Relaxed surfaces of CuNi9O10 (P-1)

Miller indices refer to the conventional cell with roughly a = 5.1 Å, b = 6.0 Å, c = 6.6 Å, alpha = 102.6°, beta = 97.6°, gamma = 106.0°. A slab's termination, or an adsorbate's site, needn't be the most stable one. Unless it was free, the lattice is the bulk crystal's, which may come from another functional.

A (10-3) slab (5 Cu, 45 Ni and 50 O atoms, net moment 5 μB), relaxed in r2SCAN+U:
100
Lattice="5.9275 0 0 0.3186 14.8463 0 0 0 22.5091" pbc="T T F"
Cu 3.08 5.93 6.965
Ni 0.032 0.011 7.111
Ni 2.994 0.009 7.116
O 1.533 1.504 7.094
O 4.506 1.503 7.09
Ni 0.079 2.98 7.118
Ni 3.047 2.979 7.121
O 1.61 4.484 7.081
O 4.526 4.476 7.086
Ni 6.047 5.931 7.118
O 1.642 7.389 7.074
O 4.546 7.369 7.056
Ni 3.153 8.89 7.106
Ni 6.106 8.886 7.126
O 1.699 10.377 7.139
O 4.674 10.379 7.077
Ni 0.269 11.885 7.111
Ni 3.248 11.885 7.13
O 1.8 13.366 7.087
O 4.775 13.38 7.078
O 5.992 8.789 9.141
O 3.097 8.925 9.144
Ni 4.665 10.383 9.149
O 0.023 0.009 9.166
O 2.984 0.022 9.167
Ni 1.536 1.504 9.172
Ni 4.498 1.498 9.16
O 0.072 2.99 9.163
O 3.053 2.986 9.176
Ni 1.6 4.475 9.171
Ni 4.53 4.472 9.174
O 6.041 5.913 9.173
Ni 1.623 7.397 9.155
Ni 4.548 7.373 9.158
Cu 1.692 10.385 9.152
O 0.297 11.857 9.157
O 3.322 11.968 9.155
Ni 1.799 13.367 9.155
Ni 4.766 13.381 9.169
O 3.081 5.928 9.288
O 1.61 1.561 11.243
O 1.63 7.433 11.242
Ni 3.153 8.901 11.217
Ni 6.104 8.895 11.229
O 1.685 10.407 11.187
O 4.669 10.389 11.229
Ni 3.195 11.864 11.228
Ni 6.15 11.874 11.247
Cu 0 0 11.255
Ni 2.964 0 11.255
O 4.543 1.44 11.258
Ni 0.096 2.972 11.262
Ni 3.051 2.982 11.281
O 4.561 4.439 11.323
O 1.577 4.457 11.281
Ni 3.093 5.945 11.292
Ni 0.142 5.951 11.28
O 4.616 7.414 11.267
O 4.636 13.285 11.266
O 1.703 13.407 11.251
O 3.165 8.918 13.221
Ni 1.48 1.465 13.34
O 0.205 8.934 13.337
Ni 1.717 10.375 13.335
Ni 4.646 10.371 13.338
O 3.193 11.861 13.333
O 6.174 11.856 13.346
Ni 1.749 13.348 13.349
Ni 4.71 13.343 13.337
O 3.263 14.824 13.342
O 6.223 14.837 13.343
Ni 4.447 1.48 13.354
O 2.924 2.878 13.354
O 5.949 2.99 13.352
Ni 1.582 4.463 13.36
Cu 4.554 4.461 13.357
O 3.149 5.921 13.365
O 0.254 6.058 13.368
Ni 4.623 7.45 13.354
Ni 1.698 7.473 13.352
O 1.472 1.466 15.431
O 4.446 1.48 15.423
Ni 2.998 2.961 15.379
Ni 5.977 2.962 15.398
O 1.572 4.468 15.432
O 4.547 4.469 15.371
Ni 0.14 5.961 15.383
Ni 3.093 5.956 15.403
O 4.604 7.457 15.435
Ni 0.199 8.915 15.392
O 1.72 10.37 15.423
O 4.637 10.363 15.428
Ni 3.2 11.867 15.389
Ni 6.167 11.867 15.391
O 1.74 13.343 15.419
O 4.713 13.343 15.415
Ni 3.252 14.837 15.393
Ni 6.214 14.836 15.398
O 1.7 7.477 15.453
Cu 3.166 8.917 15.544
